Relaxed structures from a DFT study of these cases:
- Al on Ga's site with added F near the interface of amorphous Al2O3 on amorphous InGaZnO4
- Al on Ga's site near the interface of amorphous Al2O3 on amorphous InGaZnO4

They can include metastable forms and reference structures, such as a clean host or a free molecule. Learned potentials proposed many of the starting structures, and made any amorphous part.

A periodic cell (Al53FGa19In20O158Zn20, charge -1), relaxed in r2SCAN:
271
Lattice="11 0 0 0 11 0 0 0 25.6374" pbc="T T T"
O 7.593 9.481 0.236
O 0.294 9.905 0.247
Ga 8.29 3.731 0.294
In 2.574 3.915 0.502
Zn 6.895 0.239 0.628
Zn 3.646 0.491 0.699
O 5.739 7.16 0.666
Ga 5.693 5.266 1.089
O 8.992 5.3 1.056
In 3.595 7.49 1.064
O 1.403 7.691 1.134
In 9.424 9.076 1.091
O 5.885 3.21 1.181
In 10.971 6.116 1.18
O 3.839 5.366 1.318
O 3.37 9.723 1.543
O 3.106 2.178 1.614
O 9.035 2.615 1.576
Zn 10.932 2.844 1.636
O 0.422 0.943 1.737
Zn 1.505 9.625 1.828
O 5.598 0.3 2.124
O 0.909 4.39 2.176
O 9.68 7.492 2.53
Ga 5.771 2.057 2.558
O 8.827 10.483 2.603
O 6.395 5.506 2.876
Zn 8.456 5.766 2.902
Ga 10.409 0.266 3.1
O 4.361 7.665 3.069
Ga 2.859 1.955 3.397
In 4.4 9.853 3.397
Zn 8.782 2.781 3.48
O 0.442 9.675 3.476
O 1.071 6.608 3.685
O 7.101 1.915 3.846
O 4.59 2.635 3.889
Ga 10.803 7.918 3.95
Ga 1.256 4.738 3.974
Zn 4.973 4.666 4.019
O 2.978 0.271 4.063
O 9.288 4.483 4.162
Zn 2.916 7.015 4.209
In 6.139 7.332 4.205
O 6.211 9.412 4.313
O 9.99 1.453 4.395
O 1.62 2.846 4.367
In 7.661 10.912 4.465
O 3.141 5.071 4.559
O 8.003 6.876 4.973
Zn 1.684 10.133 4.957
O 3.002 8.74 5.066
Ga 5.705 2.281 5.491
O 6.164 4.097 5.527
Zn 0.029 2.562 5.67
O 0.704 4.672 5.828
O 10.758 8.043 5.753
In 8.32 4.943 5.9
O 5.095 6.667 5.932
O 8.933 10.112 5.893
O 6.622 0.844 6.121
In 2.669 3.833 6.278
O 4.082 2.185 6.536
Zn 0.302 6.341 6.635
In 8.726 8.155 6.642
O 0.98 10.59 6.706
In 3.975 8.146 6.814
Zn 2.685 0.714 7.076
O 9.717 2.304 7.174
O 1.44 2.354 7.173
Zn 5.668 5.182 7.173
O 9.447 6.206 7.295
O 4.146 10.243 7.277
In 9.913 0.175 7.41
O 1.815 7.357 7.475
Ga 0.889 8.952 7.592
O 7.543 4.339 7.721
O 6.924 8.659 7.663
In 6.32 10.735 7.858
O 3.859 4.35 7.975
O 10.179 8.896 8.328
Ga 4.258 2.468 8.473
In 8.025 2.484 8.536
O 8.23 0.275 8.668
O 5.962 1.82 8.717
In 0.233 2.894 8.824
O 4.084 8.023 8.894
Zn 8.659 5.481 8.964
O 5.819 5.822 9.014
O 3.177 0.989 9.065
Ga 3.732 9.957 9.146
O 1.867 9.528 9.205
O 10.724 0.891 9.416
Zn 2.216 7.436 9.509
In 6.256 7.853 9.462
O 9.532 3.846 9.611
Ga 4.286 5.143 9.705
O 5.477 10.075 9.759
Zn 1.419 0.232 10.021
O 1.679 3.838 9.987
Ga 10.079 7.996 10.002
O 8.442 7.09 10.073
O 4.415 3.326 10.305
O 0.497 6.853 10.305
In 8.976 0.166 10.749
O 7.837 2.04 10.677
Zn 5.925 2.021 10.754
O 3.224 6.227 10.78
Ga 2.789 2.856 11.167
O 10.202 9.432 11.182
O 5.911 7.139 11.387
O 1.964 1.277 11.53
In 1.243 5.301 11.595
O 3.498 9.285 11.647
In 9.117 3.24 11.699
O 7.386 10.238 11.684
Zn 5.286 10.435 11.684
Ga 4.232 7.505 11.925
Zn 7.723 6.648 11.997
O 5.123 1.268 12.305
O 10.941 3.736 12.296
O 10.023 1.041 12.546
O 2.779 4.039 12.54
O 8.041 4.841 12.47
Ga 0.832 1.217 12.962
Ga 10.084 9.004 12.978
O 8.425 8.101 13.128
F 5.636 8.926 13.168
Al 7.285 9.481 13.244
Ga 2.485 9.172 13.266
O 0.735 8.298 13.38
O 3.327 7.369 13.475
O 0.72 5.624 13.638
Ga 6.101 1.768 13.787
O 7.906 2.335 13.76
O 1.568 10.761 13.838
O 5.847 3.689 13.931
Zn 4.046 4.272 13.863
Al 0.065 4.051 14.098
Al 7.661 4.166 14.072
O 0.835 2.437 14.31
O 6.822 10.832 14.269
O 9.573 10.018 14.472
Al 0.739 7.026 14.615
In 9.269 1.108 14.794
O 9.428 4.015 14.864
O 7.378 5.614 15.112
O 3.136 9.266 15.096
O 4.075 5.652 15.336
Al 3.735 7.541 15.324
O 10.212 7.289 15.458
O 5.596 7.574 15.528
O 5.449 1.536 15.58
Al 1.936 10.452 15.604
O 3.094 3.404 15.749
O 2.005 6.836 15.769
Al 6.366 0.066 15.94
Al 5.756 5.821 15.926
Al 9.816 9.02 15.94
O 0.713 4.289 16.009
Al 8.671 6.523 15.981
Al 1.351 2.52 16.057
Al 2.439 5.095 16.098
O 2.202 1.012 16.299
O 8.221 8.27 16.353
O 0.442 9.699 16.36
O 8.051 0.328 16.459
O 10.493 1.959 16.471
Al 4.621 2.825 16.484
Al 9.784 3.659 16.672
O 5.703 4.198 16.846
O 5.558 9.815 16.846
Al 6.525 8.241 16.926
O 8.987 5.258 17.218
O 8.063 2.942 17.259
O 3.896 7.704 17.378
O 6.714 6.387 17.49
Al 7.277 4.492 17.638
O 2.72 10.209 17.719
Al 4.18 9.343 17.847
Al 7.967 1.315 17.903
O 2.505 5.235 17.867
O 4.236 2.012 17.98
O 1.535 2.628 18.05
Al 2.609 1.08 18.15
Al 0.957 9.633 18.084
Al 2.687 6.913 18.366
O 10.345 3.589 18.506
O 6.488 0.646 18.639
O 1.345 8.002 18.589
O 10.2 9.173 18.646
Al 10.912 1.872 18.702
Al 1.16 4.348 18.686
O 6.771 8.562 18.723
O 0.864 0.264 18.844
O 9.346 0.971 18.918
O 0.147 5.807 18.963
Al 7.238 6.872 19.196
Al 9.472 5.106 19.252
Al 10.697 7.51 19.335
O 7.525 4.766 19.384
O 8.965 6.892 19.427
Al 5.096 1.576 19.491
O 4.562 9.392 19.642
Al 9.495 10.392 19.701
Al 6.387 10.027 19.779
O 3.313 0.923 19.916
O 3.45 6.774 19.967
O 1.915 4.268 20.369
O 5.965 6.432 20.368
O 0.491 1.968 20.482
O 5.993 2.849 20.458
O 7.991 10.235 20.516
Al 0.998 0.242 20.745
Al 4.849 7.803 20.736
Al 6.191 4.665 20.788
O 5.574 0.4 20.873
O 2.067 9.781 20.866
Al 3.754 10.5 20.944
O 9.813 4.72 20.971
Al 2.973 5.51 21.084
O 0.122 7.516 21.061
O 10.451 10.442 21.132
Al 1.35 3.032 21.514
O 6.209 8.815 21.47
O 4.402 4.614 21.648
Al 6.612 1.695 21.81
Al 0.082 5.806 21.842
Al 1.683 8.2 21.8
O 3.631 8.264 22.021
Al 7.614 9.635 22.131
O 8.286 2.352 22.238
O 1.848 6.304 22.187
O 7.216 4.881 22.309
Al 8.891 4.205 22.398
O 2.738 2.475 22.525
O 1.038 0.503 22.565
O 0.487 4.005 22.668
O 3.883 10.935 22.747
Al 4.175 3.413 22.927
Al 10.633 10.266 22.901
O 7.006 0.119 23.001
O 9.073 9.087 22.995
O 5.646 2.457 23.113
O 9.806 5.949 23.116
Al 2.512 0.873 23.338
O 0.788 8.886 23.301
O 5.042 6.439 23.624
Al 4.16 7.905 23.642
Al 6.598 5.764 23.721
Al 5.369 10.811 23.707
Al 9.293 7.475 23.775
Al 8.717 1.716 23.857
O 10.015 0.533 24.197
O 9.331 3.535 24.196
O 7.596 7.17 24.204
Al 0.112 3.935 24.348
O 5.375 9.12 24.267
O 4.082 3.5 24.694
O 2.834 8.022 24.76
O 2.194 0.53 24.996
Al 5.729 2.653 25.004
Al 1.054 8.384 25.026
O 5.198 0.832 25.143
O 6.701 4.596 25.092
O 7.506 1.945 25.152
O 1.014 5.143 25.233
O 10.275 7.667 25.244
Al 6.577 8.217 25.218
O 0.598 2.567 25.348
Al 0.483 0.733 25.512

A periodic cell (Al53FGa19In20O158Zn20, charge -1), relaxed in r2SCAN:
271
Lattice="11 0 0 0 11 0 0 0 25.6374" pbc="T T T"
O 7.59 9.479 0.239
Ga 8.293 3.738 0.324
O 0.288 9.916 0.25
In 2.574 3.944 0.497
Zn 6.904 0.24 0.647
Zn 3.572 0.529 0.682
O 5.721 7.181 0.656
Ga 5.702 5.296 1.087
O 8.975 5.315 1.092
In 3.589 7.51 1.08
O 1.399 7.711 1.121
In 9.426 9.087 1.085
O 5.869 3.221 1.181
In 10.957 6.134 1.16
O 3.845 5.385 1.306
O 3.094 2.198 1.629
O 9.075 2.648 1.62
O 3.368 9.782 1.569
Zn 10.977 2.879 1.655
O 0.41 0.961 1.76
Zn 1.494 9.632 1.841
O 0.935 4.456 2.172
O 5.778 0.279 2.28
O 9.684 7.51 2.535
Ga 5.832 2.087 2.574
O 8.852 10.542 2.557
O 6.416 5.54 2.868
Zn 8.47 5.777 2.965
O 4.353 7.691 3.084
Ga 10.426 0.281 3.151
Ga 2.879 2.005 3.427
Zn 8.879 2.819 3.54
O 0.457 9.697 3.505
In 4.346 9.872 3.452
O 1.13 6.698 3.684
O 7.186 2.01 3.825
O 4.63 2.655 3.892
Zn 5.034 4.67 4.001
Ga 1.37 4.85 3.961
Ga 10.796 7.938 3.961
O 2.946 0.325 4.108
O 1.655 2.975 4.345
O 9.354 4.514 4.256
Zn 2.946 7.096 4.295
In 6.09 7.321 4.299
In 7.499 10.905 4.253
O 6.112 9.391 4.416
O 10.116 1.433 4.543
O 3.237 5.154 4.553
O 7.972 6.881 5.024
Zn 1.674 10.15 5.029
O 3.044 8.816 5.133
Ga 5.728 2.378 5.527
O 6.211 4.179 5.534
Zn 0.122 2.889 5.648
O 10.705 8.069 5.75
O 8.841 10.087 5.657
O 0.854 4.866 5.865
O 6.643 0.886 6.009
In 8.302 4.963 5.978
O 5.08 6.788 6.099
In 2.793 4.004 6.358
O 4.137 2.289 6.572
Zn 0.329 6.493 6.735
In 8.746 8.211 6.669
O 0.925 10.707 6.731
In 9.857 0.5 6.761
In 3.952 8.275 6.956
Zn 2.753 0.885 7.101
O 9.715 2.616 7.063
O 1.491 2.499 7.165
O 4.186 10.369 7.327
Zn 5.657 5.375 7.378
O 9.45 6.228 7.382
O 1.821 7.619 7.583
In 6.423 10.8 7.739
O 7.427 4.429 7.811
O 7.022 8.758 7.782
Ga 0.874 9.223 7.865
O 3.992 4.486 7.998
O 8.453 0.392 8.367
O 10.159 8.889 8.448
In 8.055 2.553 8.548
Ga 4.392 2.699 8.55
O 6.046 1.87 8.653
In 0.245 3.057 8.786
Zn 8.54 5.52 9.031
O 3.325 1.142 9.101
O 4.209 8.303 9.08
Ga 3.894 10.194 9.234
O 10.949 1.041 9.332
O 5.908 6.108 9.252
O 1.963 9.72 9.348
O 9.457 3.833 9.649
Zn 2.248 7.559 9.569
In 6.319 8.148 9.679
O 5.711 10.38 9.819
Zn 1.633 0.514 10.034
O 1.677 3.898 10.011
Ga 9.985 7.921 10.046
O 8.309 7.091 10.189
Ga 4.672 5.285 10.32
O 0.465 6.906 10.348
In 9.392 0.194 10.398
O 4.498 3.42 10.366
Zn 6.038 1.248 10.582
O 7.948 1.706 10.634
O 3.179 6.398 10.773
Ga 2.864 3.003 11.206
O 9.763 9.349 11.24
O 2.146 1.381 11.639
In 1.187 5.325 11.601
In 9.139 3.018 11.725
O 3.422 9.365 11.879
O 5.413 5.898 11.977
Zn 7.465 6.391 11.958
Ga 4.238 7.521 11.97
O 5.936 8.4 12.002
O 5.204 1.309 12.278
O 10.989 3.608 12.271
O 10.075 0.992 12.416
O 8.198 4.719 12.426
O 2.81 4.21 12.567
Zn 4.857 10.448 12.7
Ga 0.859 1.233 12.933
Ga 9.775 8.909 13.044
O 8.268 7.813 13.223
Ga 2.228 9.068 13.294
Zn 4.33 4.945 13.42
O 0.507 8.218 13.36
O 3.253 7.294 13.483
O 7.847 2.28 13.644
O 0.524 5.589 13.613
Ga 5.965 2.17 13.674
Al 6.697 8.481 13.694
O 1.452 10.724 13.822
O 5.934 3.974 13.976
O 6.536 10.184 13.971
Al 0.064 3.962 14.07
Al 7.791 4.176 14.051
O 0.857 2.384 14.328
O 9.569 9.999 14.502
Al 0.619 6.953 14.627
F 4.29 10.908 14.59
In 9.183 1.064 14.773
O 9.432 3.815 14.85
O 7.514 5.645 15.063
O 5.806 7.678 15.126
O 2.796 9.048 15.141
Al 3.556 7.457 15.316
O 4.149 5.709 15.352
O 5.599 1.715 15.451
Al 5.965 10.954 15.487
O 10.204 7.269 15.604
Al 1.872 10.462 15.559
O 1.931 6.664 15.72
O 3.078 3.367 15.796
Al 5.862 5.784 15.803
O 0.672 4.218 16.022
Al 9.84 9.033 15.973
Al 1.38 2.479 16.061
Al 2.449 4.995 16.082
Al 8.637 6.555 16.118
O 7.733 0.278 16.159
O 2.21 0.968 16.312
Al 4.636 2.839 16.435
O 8.238 8.338 16.366
O 0.411 9.748 16.396
O 10.492 1.859 16.487
Al 9.8 3.565 16.659
O 5.736 4.217 16.815
O 5.485 9.784 16.754
Al 6.555 8.338 16.874
O 8.057 2.8 17.216
O 8.934 5.151 17.206
O 6.711 6.508 17.32
O 3.93 7.656 17.266
Al 7.292 4.314 17.618
Al 7.845 1.118 17.703
Al 4.178 9.303 17.831
O 2.729 10.175 17.762
O 4.281 1.976 17.924
O 2.509 5.184 17.855
O 1.522 2.579 18.044
Al 2.625 1.053 18.135
Al 0.977 9.6 18.086
Al 2.717 6.862 18.315
O 10.309 3.52 18.491
O 1.365 7.942 18.526
O 6.456 0.549 18.649
Al 10.849 1.782 18.605
O 10.214 9.11 18.64
O 9.275 0.809 18.724
Al 1.143 4.29 18.658
O 6.753 8.573 18.686
O 0.845 0.223 18.842
O 0.121 5.75 18.912
Al 7.202 6.855 19.106
Al 9.449 5.062 19.205
O 7.463 4.756 19.318
O 8.939 6.853 19.314
Al 10.7 7.455 19.278
Al 5.104 1.539 19.463
O 4.549 9.351 19.634
Al 9.463 10.327 19.666
Al 6.371 10.009 19.779
O 3.327 0.918 19.89
O 3.444 6.747 19.934
O 5.949 6.421 20.307
O 0.422 1.939 20.442
O 5.985 2.825 20.448
O 1.878 4.24 20.354
O 7.974 10.199 20.522
Al 0.952 0.223 20.717
Al 4.835 7.782 20.73
Al 6.163 4.654 20.761
O 5.553 0.375 20.884
O 9.761 4.725 20.941
O 2.049 9.775 20.855
Al 3.741 10.493 20.931
O 0.107 7.487 21.011
Al 2.945 5.484 21.053
O 10.415 10.418 21.11
Al 1.29 2.997 21.482
O 6.19 8.783 21.475
O 4.383 4.598 21.627
Al 6.593 1.678 21.808
Al 0.052 5.79 21.81
Al 1.66 8.184 21.776
O 3.604 8.239 22.008
Al 7.584 9.622 22.138
O 8.263 2.351 22.25
O 1.821 6.28 22.16
O 7.19 4.876 22.289
Al 8.871 4.201 22.388
O 1 0.498 22.538
O 2.696 2.473 22.507
O 0.421 3.973 22.64
O 3.857 10.932 22.753
Al 4.148 3.394 22.911
Al 10.604 10.261 22.883
O 6.985 0.113 23.009
O 9.053 9.085 22.998
O 5.616 2.425 23.119
O 9.788 5.948 23.095
Al 2.472 0.868 23.314
O 0.765 8.875 23.282
O 5.03 6.441 23.609
Al 4.152 7.911 23.632
Al 6.584 5.761 23.711
Al 5.344 10.828 23.723
Al 9.282 7.471 23.769
Al 8.701 1.725 23.869
O 9.997 0.536 24.199
O 9.308 3.543 24.21
O 7.585 7.165 24.201
Al 0.094 3.932 24.337
O 5.369 9.127 24.257
O 4.063 3.492 24.683
O 2.835 8.049 24.762
O 2.153 0.542 24.976
Al 5.716 2.659 25.015
Al 1.051 8.399 25.015
O 6.694 4.6 25.091
O 5.187 0.823 25.197
O 7.5 1.95 25.178
O 0.999 5.147 25.208
O 10.269 7.672 25.236
Al 6.57 8.225 25.209
O 0.577 2.576 25.357
Al 0.448 0.746 25.522

A periodic cell (Al53FGa19In20O158Zn20, net moment 1 μB), relaxed in r2SCAN:
271
Lattice="11 0 0 0 11 0 0 0 25.6374" pbc="T T T"
O 7.595 9.487 0.212
O 0.307 9.931 0.246
Ga 8.333 3.763 0.304
In 2.596 3.962 0.48
Zn 6.987 0.257 0.717
Zn 3.574 0.561 0.699
O 5.742 7.187 0.666
In 9.433 9.111 1.038
Ga 5.713 5.298 1.071
O 9 5.344 1.081
In 3.611 7.525 1.071
O 1.423 7.736 1.143
O 5.851 3.234 1.171
In 10.976 6.165 1.182
O 3.859 5.395 1.314
O 3.076 2.227 1.644
O 9.107 2.683 1.607
Zn 0.008 2.913 1.633
O 3.352 9.826 1.592
O 0.416 0.989 1.74
Zn 1.478 9.658 1.857
O 0.942 4.486 2.188
O 5.815 0.304 2.36
O 8.768 10.642 2.425
O 9.618 7.573 2.527
Ga 5.795 2.14 2.579
O 6.402 5.561 2.861
Zn 8.446 5.836 2.926
Ga 10.34 0.34 3.064
O 4.299 7.71 3.078
Ga 2.817 2.067 3.439
Zn 8.851 2.916 3.502
O 0.361 9.756 3.478
In 4.261 9.905 3.489
O 1 6.745 3.691
O 7.168 2.116 3.808
O 4.576 2.717 3.875
Zn 4.954 4.731 3.953
Ga 1.302 4.902 3.975
Ga 10.69 8.017 3.974
O 2.884 0.394 4.133
In 7.345 10.951 4.115
O 9.346 4.593 4.247
Zn 2.833 7.149 4.214
In 6.03 7.339 4.271
O 1.616 3.035 4.401
O 10.097 1.506 4.467
O 3.171 5.229 4.55
O 6.006 9.404 4.471
O 7.916 6.934 5.004
Zn 1.57 10.238 5.002
O 2.914 8.868 5.059
Ga 5.645 2.465 5.506
O 6.127 4.264 5.515
O 8.729 10.103 5.462
Zn 0.091 3.022 5.692
O 10.607 8.181 5.773
O 6.499 0.92 5.902
O 0.81 4.969 5.886
In 8.257 5.022 5.947
O 5.033 6.855 6.094
In 9.727 0.609 6.445
In 2.746 4.122 6.385
O 4.052 2.385 6.558
In 8.619 8.283 6.601
Zn 0.228 6.581 6.733
O 0.793 10.823 6.689
In 3.849 8.342 6.859
O 9.657 2.695 7.004
Zn 2.637 0.999 7.058
O 1.428 2.643 7.248
O 4.07 10.451 7.224
Zn 5.614 5.431 7.341
O 9.357 6.336 7.392
O 1.704 7.745 7.522
In 6.279 10.85 7.627
O 7.383 4.461 7.756
O 7 8.852 7.819
Ga 0.755 9.339 7.832
O 3.962 4.556 8.035
O 8.36 0.467 8.069
In 8.007 2.586 8.466
Ga 4.324 2.744 8.531
O 5.995 1.937 8.598
O 10.063 9.1 8.579
In 0.156 3.127 8.862
O 3.237 1.212 9.049
Zn 8.419 5.564 9.022
O 4.142 8.374 8.956
Ga 3.795 10.268 9.123
O 5.96 6.125 9.242
O 1.891 9.821 9.285
O 10.861 1.157 9.508
Zn 2.237 7.662 9.464
O 9.314 3.829 9.676
In 6.229 8.19 9.674
O 5.588 10.462 9.729
In 9.267 10.938 9.894
Zn 1.574 0.579 10.052
Ga 9.945 7.939 10.105
O 1.519 3.983 10.174
O 8.307 7.067 10.249
Ga 4.71 5.279 10.273
O 0.493 7.029 10.28
O 4.442 3.423 10.372
Zn 5.985 1.285 10.504
O 7.948 1.487 10.524
O 3.229 6.399 10.547
Ga 2.792 3.062 11.23
O 9.547 9.408 11.239
In 1.427 5.629 11.618
O 2.171 1.395 11.657
In 8.941 2.859 11.685
O 5.808 8.481 11.787
O 3.299 9.331 11.819
Ga 4.043 7.494 11.933
O 5.326 5.918 12.001
Zn 7.448 6.315 11.979
O 5.157 1.176 12.212
Zn 4.95 10.277 12.316
O 10.835 3.181 12.361
O 8.083 4.581 12.458
O 2.798 4.25 12.605
O 10.092 1.067 12.758
Ga 0.937 1.259 12.995
O 2.4 7.133 12.963
Ga 9.486 8.93 13.032
Ga 2.006 9.063 13.137
O 8.008 7.804 13.221
O 0.227 8.292 13.237
Zn 4.392 4.839 13.443
O 0.248 5.436 13.381
Ga 5.887 1.962 13.66
O 7.75 2.122 13.655
F 4.629 7.83 13.801
Al 6.41 8.37 13.782
O 1.419 10.705 13.85
O 5.86 3.759 14.022
Al 0.027 3.856 14.11
Al 7.713 4 14.094
O 6.162 10.096 14.062
Al 0.651 6.874 14.269
O 1.043 2.424 14.358
O 9.416 9.949 14.554
In 9.273 1.086 14.818
O 9.4 3.599 14.874
O 2.876 9.064 14.957
O 7.53 5.456 15.139
O 4.211 5.786 15.286
O 5.315 1.417 15.37
O 10.243 7.148 15.351
Al 3.49 7.463 15.374
O 6.202 7.594 15.429
O 1.899 6.608 15.499
Al 1.889 10.386 15.574
Al 6.164 10.88 15.648
O 3.113 3.388 15.814
Al 5.899 5.802 15.913
Al 9.941 8.877 15.872
O 0.658 4.206 15.984
Al 2.408 4.988 16.045
Al 8.76 6.441 16.036
Al 1.45 2.459 16.091
O 7.789 0.333 16.213
O 2.274 0.919 16.279
Al 4.651 2.772 16.412
O 0.456 9.63 16.389
O 10.564 1.822 16.524
O 8.484 8.174 16.596
Al 9.821 3.518 16.71
O 5.753 4.141 16.801
O 5.596 9.698 16.833
Al 6.768 8.252 17.007
O 9.027 5.13 17.226
O 3.868 7.631 17.226
O 8.084 2.813 17.278
O 6.738 6.349 17.503
Al 7.313 4.371 17.64
O 2.771 10.103 17.695
Al 7.908 1.141 17.791
O 2.489 5.199 17.805
Al 4.234 9.247 17.849
O 4.331 1.91 17.914
O 1.594 2.557 18.029
Al 2.676 0.991 18.127
Al 0.998 9.549 18.11
Al 2.742 6.828 18.368
O 10.381 3.487 18.516
Al 10.925 1.749 18.616
O 1.399 7.9 18.562
O 6.513 0.511 18.676
Al 1.196 4.26 18.688
O 10.29 9.09 18.743
O 0.931 0.197 18.824
O 9.345 0.792 18.763
O 6.851 8.505 18.785
O 0.184 5.713 18.997
Al 7.282 6.776 19.222
Al 9.51 5.011 19.264
Al 10.737 7.424 19.35
O 7.54 4.69 19.382
O 9.007 6.793 19.427
Al 5.138 1.49 19.473
O 4.599 9.292 19.637
Al 9.501 10.308 19.714
Al 6.42 9.964 19.829
O 3.379 0.847 19.877
O 3.527 6.692 19.939
O 0.506 1.914 20.435
O 1.975 4.196 20.351
O 6.009 6.369 20.393
O 6.01 2.771 20.469
O 8.014 10.214 20.574
Al 1.012 0.198 20.727
Al 6.21 4.592 20.797
Al 4.899 7.74 20.762
O 5.582 0.324 20.902
O 2.09 9.742 20.863
O 9.827 4.655 20.992
Al 3.79 10.44 20.958
Al 3.011 5.449 21.077
O 0.146 7.464 21.075
O 10.465 10.423 21.136
Al 1.36 2.971 21.492
O 6.245 8.761 21.493
O 4.442 4.563 21.655
Al 6.623 1.627 21.828
Al 0.112 5.753 21.848
Al 1.699 8.165 21.805
O 3.654 8.233 22.007
O 1.891 6.263 22.165
Al 7.627 9.606 22.181
O 8.288 2.313 22.26
O 7.228 4.833 22.321
Al 8.891 4.149 22.405
O 1.049 0.488 22.548
O 2.763 2.431 22.497
O 0.538 3.974 22.659
O 3.9 10.902 22.781
Al 4.194 3.357 22.924
Al 10.652 10.257 22.901
O 7.018 0.093 23.045
O 9.106 9.073 23.019
O 5.65 2.376 23.144
O 9.852 5.917 23.136
Al 2.52 0.848 23.323
O 0.816 8.876 23.299
O 5.066 6.437 23.62
Al 4.182 7.904 23.64
Al 6.619 5.755 23.713
Al 9.328 7.451 23.775
Al 5.378 10.822 23.772
Al 8.72 1.702 23.884
O 10.033 0.537 24.207
O 9.348 3.525 24.199
O 7.622 7.16 24.195
Al 0.128 3.963 24.335
O 5.389 9.114 24.266
O 4.096 3.481 24.688
O 2.862 8.043 24.768
O 2.18 0.55 24.984
Al 5.742 2.635 25.032
Al 1.081 8.408 25.03
O 6.733 4.608 25.104
O 7.531 1.952 25.199
O 1.021 5.175 25.228
O 10.305 7.676 25.244
Al 6.594 8.213 25.204
O 5.222 0.809 25.253
O 0.619 2.602 25.349
Al 0.474 0.767 25.511
